Relaxed crystal structures

TbInZrS5 (P4/nmm), relaxed in r2SCAN+rVV10:
{"group": "P4/nmm", "origin": 2, "cell": {"a": 6.688, "c": 9.968}, "sites": [["Tb", "2a", 0.75, 0.25, 0], ["In", "2c", 0.25, 0.25, 0.2637], ["Zr", "2c", 0.25, 0.25, 0.7384], ["S", "2c", 0.25, 0.25, 0.507], ["S", "8j", 0.0011, 0.0011, 0.8338]]}

TbInZrS5 (Cmc21), relaxed in r2SCAN+rVV10:
{"group": "Cmc2_1", "cell": {"a": 3.709, "b": 12.178, "c": 15.509}, "sites": [["Tb", "4a", 0, 0.4588, 0.25], ["In", "4a", 0, 0.6967, 0.4004], ["Zr", "4a", 0, 0.7111, 0.0977], ["S", "4a", 0, 0.7956, 0.2497], ["S", "4a", 0, 0.0536, 0.3653], ["S", "4a", 0, 0.0744, 0.1417], ["S", "4a", 0, 0.3361, 0.4391], ["S", "4a", 0, 0.3518, 0.0714]]}

TbInZrS5 (C2/m), relaxed in r2SCAN+rVV10:
{"group": "C2/m", "cell": {"a": 12.244, "b": 3.71, "c": 15.671, "beta": 93.36}, "sites": [["Tb", "4i", 0.5301, 0, 0.2694], ["In", "4i", 0.294, 0, 0.4043], ["Zr", "4i", 0.2825, 0, 0.1024], ["S", "4i", 0.1927, 0, 0.2437], ["S", "4i", 0.937, 0, 0.3721], ["S", "4i", 0.9201, 0, 0.1499], ["S", "4i", 0.657, 0, 0.4292], ["S", "4i", 0.6505, 0, 0.0511]]}

TbInZrS5 (P21/c), relaxed in r2SCAN+rVV10:
{"group": "P2_1/c", "cell": {"a": 8.066, "b": 7.457, "c": 11.221, "beta": 96.17}, "sites": [["Tb", "4e", 0.5061, 0.0839, 0.1627], ["In", "4e", 0.969, 0.9421, 0.1987], ["Zr", "4e", 0.2575, 0.5746, 0.9988], ["S", "4e", 0.0185, 0.1329, 0.3928], ["S", "4e", 0.4591, 0.2049, 0.444], ["S", "4e", 0.2816, 0.3622, 0.1837], ["S", "4e", 0.2108, 0.5765, 0.472], ["S", "4e", 0.2838, 0.8737, 0.2706]]}

TbInZrS5 (Pnma), relaxed in r2SCAN+rVV10:
{"group": "Pnma", "cell": {"a": 14.972, "b": 3.685, "c": 13.963}, "sites": [["Tb", "4c", 0.5511, 0.25, 0.8633], ["Zr", "4c", 0.7288, 0.25, 0.0309], ["In", "4c", 0.9333, 0.75, 0.0986], ["S", "4c", 0.5676, 0.25, 0.0673], ["S", "4c", 0.6913, 0.75, 0.9022], ["S", "4c", 0.7644, 0.75, 0.1501], ["S", "4c", 0.8969, 0.25, 0.9742], ["S", "4c", 0.9846, 0.25, 0.2179]]}

TbInZrS5 (P-1), relaxed in r2SCAN+rVV10:
{"group": "P-1", "cell": {"a": 6.75, "b": 7.495, "c": 10.374, "alpha": 111.68, "beta": 66.47, "gamma": 74.42}, "sites": [["Zr", "1a", 0, 0, 0], ["Zr", "1c", 0, 0.5, 0], ["Tb", "2i", 0.1722, 0.0076, 0.6056], ["In", "2i", 0.1591, 0.5239, 0.6208], ["S", "2i", 0.2028, 0.2368, 0.0705], ["S", "2i", 0.1944, 0.7397, 0.0721], ["S", "2i", 0.3763, 0.7443, 0.6901], ["S", "2i", 0.3721, 0.261, 0.6931], ["S", "2i", -0.0155, 0.7434, 0.5071]]}

TbInZrS5 (Pnma), no spin, relaxed in r2SCAN+rVV10:
{"group": "Pnma", "cell": {"a": 11.417, "b": 7.478, "c": 7.435}, "sites": [["Tb", "4c", 0.1761, 0.25, 0.481], ["In", "4a", 0, 0, 0], ["Zr", "4c", 0.3247, 0.25, 0.9957], ["S", "4b", 0, 0, 0.5], ["S", "4c", 0.1135, 0.25, 0.8473], ["S", "4c", 0.3965, 0.25, 0.3268], ["S", "8d", 0.1941, 0.5007, 0.1926]]}

TbInZrS5 (Pnma), relaxed in r2SCAN+rVV10:
{"group": "Pnma", "cell": {"a": 7.886, "b": 3.733, "c": 23.785}, "sites": [["Tb", "4c", 0.0729, 0.75, 0.2184], ["In", "4c", 0.548, 0.25, 0.1334], ["Zr", "4c", 0.1271, 0.75, 0.0542], ["S", "4c", 0.3648, 0.25, 0.2224], ["S", "4c", 0.0636, 0.25, 0.1272], ["S", "4c", 0.7282, 0.75, 0.1758], ["S", "4c", 0.4406, 0.75, 0.0697], ["S", "4c", 0.8214, 0.75, 0.0159]]}

TbInZrS5 (C2/m), relaxed in r2SCAN+rVV10:
{"group": "C2/m", "cell": {"a": 12.245, "b": 3.734, "c": 15.521, "beta": 97.62}, "sites": [["In", "2a", 0, 0, 0], ["In", "2d", 0, 0.5, 0.5], ["Tb", "4i", 0.2225, 0, 0.3545], ["Zr", "4i", 0.4443, 0, 0.1958], ["S", "4i", 0.5605, 0, 0.3511], ["S", "4i", 0.8462, 0, 0.4678], ["S", "4i", 0.8188, 0, 0.2456], ["S", "4i", 0.0806, 0, 0.1739], ["S", "4i", 0.3691, 0, 0.0387]]}

TbInS3 (Cmcm), no spin, relaxed in r2SCAN+rVV10:
{"group": "Cmcm", "cell": {"a": 3.789, "b": 12.374, "c": 8.99}, "sites": [["In", "4a", 0, 0, 0], ["Tb", "4c", 0, 0.7501, 0.25], ["S", "4c", 0, 0.0894, 0.25], ["S", "8f", 0, 0.353, 0.0565]]}

TbInZrS5 (C2/m), relaxed in r2SCAN+rVV10:
{"group": "C2/m", "cell": {"a": 12.479, "b": 3.747, "c": 75.407, "beta": 99.3}, "sites": [["In", "2a", 0, 0, 0], ["In", "2d", 0, 0.5, 0.5], ["In", "4i", 0.2639, 0, 0.2582], ["In", "4i", 0.3232, 0, 0.3188], ["In", "4i", 0.3821, 0, 0.3792], ["In", "4i", 0.441, 0, 0.4396], ["Zr", "4i", 0.4508, 0, 0.039], ["Zr", "4i", 0.8824, 0, 0.0776], ["Zr", "4i", 0.3209, 0, 0.1168], ["Zr", "4i", 0.7591, 0, 0.1559], ["Zr", "4i", 0.1952, 0, 0.1962], ["Tb", "4i", -0.0185, 0, 0.2288], ["Tb", "4i", 0.5441, 0, 0.2887], ["Tb", "4i", 0.1025, 0, 0.349], ["Tb", "4i", 0.6617, 0, 0.4094], ["Tb", "4i", 0.2204, 0, 0.4698], ["S", "4i", 0.3684, 0, 0.0065], ["S", "4i", 0.0807, 0, 0.0363], ["S", "4i", 0.8128, 0, 0.0454], ["S", "4i", 0.5135, 0, 0.0748], ["S", "4i", 0.2469, 0, 0.0846], ["S", "4i", 0.951, 0, 0.1136], ["S", "4i", 0.6852, 0, 0.1238], ["S", "4i", 0.3892, 0, 0.1526], ["S", "4i", 0.1262, 0, 0.1638], ["S", "4i", 0.8296, 0, 0.1915], ["S", "4i", 0.5729, 0, 0.2062], ["S", "4i", 0.3209, 0, 0.2278], ["S", "4i", 0.2048, 0, 0.2885], ["S", "4i", 0.4416, 0, 0.349], ["S", "4i", 0.3225, 0, 0.4094], ["S", "4i", 0.5596, 0, 0.4698], ["S", "4i", 0.6087, 0, 0.2519], ["S", "4i", 0.9171, 0, 0.2653], ["S", "4i", -0.0364, 0, 0.312], ["S", "4i", 0.6829, 0, 0.3256], ["S", "4i", 0.7284, 0, 0.3723], ["S", "4i", 0.0358, 0, 0.386], ["S", "4i", 0.0814, 0, 0.4327], ["S", "4i", 0.8007, 0, 0.4464], ["S", "4i", 0.8463, 0, 0.4932]]}

TbInZrS5 (Pnma), relaxed in r2SCAN:
{"group": "Pnma", "cell": {"a": 7.905, "b": 3.75, "c": 24.105}, "sites": [["Tb", "4c", 0.0643, 0.75, 0.2182], ["In", "4c", 0.5405, 0.25, 0.1351], ["Zr", "4c", 0.1229, 0.75, 0.055], ["S", "4c", 0.3572, 0.25, 0.2229], ["S", "4c", 0.0568, 0.25, 0.1272], ["S", "4c", 0.7199, 0.75, 0.1772], ["S", "4c", 0.4357, 0.75, 0.072], ["S", "4c", 0.8215, 0.75, 0.0137]]}

TbInZrS5 (P21/c), relaxed in r2SCAN+rVV10:
{"group": "P2_1/c", "cell": {"a": 8.456, "b": 6.578, "c": 12.87, "beta": 100.77}, "sites": [["Tb", "4e", 0.2426, 0.0568, 0.4553], ["In", "4e", 0.0904, 0.0056, 0.1468], ["Zr", "4e", 0.4277, 0.0455, 0.7625], ["S", "4e", 0.0431, 0.7434, 0.9961], ["S", "4e", 0.1448, 0.1748, 0.7871], ["S", "4e", 0.2913, 0.6978, 0.7895], ["S", "4e", 0.3583, 0.1673, 0.1151], ["S", "4e", 0.4669, 0.6719, 0.1009]]}

TbInZrS5 (P21/c), relaxed in r2SCAN:
{"group": "P2_1/c", "cell": {"a": 8.482, "b": 6.597, "c": 12.962, "beta": 100.69}, "sites": [["Tb", "4e", 0.2433, 0.056, 0.4555], ["In", "4e", 0.0903, 0.0048, 0.1465], ["Zr", "4e", 0.4276, 0.045, 0.7629], ["S", "4e", 0.0424, 0.7437, 0.9955], ["S", "4e", 0.1455, 0.1759, 0.7886], ["S", "4e", 0.2916, 0.6969, 0.7889], ["S", "4e", 0.3579, 0.169, 0.1164], ["S", "4e", 0.4674, 0.6715, 0.1018]]}
